Relaxed crystal structures

NiPd2 (C2221), relaxed in r2SCAN:
{"group": "C222_1", "cell": {"a": 7.999, "b": 4.687, "c": 8.833}, "sites": [["Ni", "4a", 0.1689, 0, 0], ["Pd", "4a", 0.5038, 0, 0], ["Pd", "4a", 0.8418, 0, 0], ["Ni", "4b", 0, 0.1784, 0.25], ["Pd", "8c", 0.3303, 0.1841, 0.2529]]}
